Relaxed crystal structures

ReSi (P213), relaxed in PBE:
{"group": "P2_13", "cell": {"a": 4.798}, "sites": [["Re", "4a", 0.1157, 0.1157, 0.1157], ["Si", "4a", 0.4056, 0.4056, 0.4056]]}

MnSi (P213), relaxed in PBE:
{"group": "P2_13", "cell": {"a": 4.518}, "sites": [["Mn", "4a", 0.1136, 0.1136, 0.1136], ["Si", "4a", 0.4048, 0.4048, 0.4048]]}

NiAl (P213), relaxed in PBE:
{"group": "P2_13", "cell": {"a": 4.626}, "sites": [["Ni", "4a", 0.1042, 0.1042, 0.1042], ["Al", "4a", 0.4055, 0.4055, 0.4055]]}

CoAl (P213), relaxed in PBE:
{"group": "P2_13", "cell": {"a": 4.593}, "sites": [["Co", "4a", 0.1067, 0.1067, 0.1067], ["Al", "4a", 0.406, 0.406, 0.406]]}

CrSi (P213), relaxed in PBE:
{"group": "P2_13", "cell": {"a": 4.593}, "sites": [["Cr", "4a", 0.1124, 0.1124, 0.1124], ["Si", "4a", 0.4025, 0.4025, 0.4025]]}

LiPt (P213), relaxed in PBE:
{"group": "P2_13", "cell": {"a": 4.769}, "sites": [["Pt", "4a", 0.1083, 0.1083, 0.1083], ["Li", "4a", 0.4025, 0.4025, 0.4025]]}
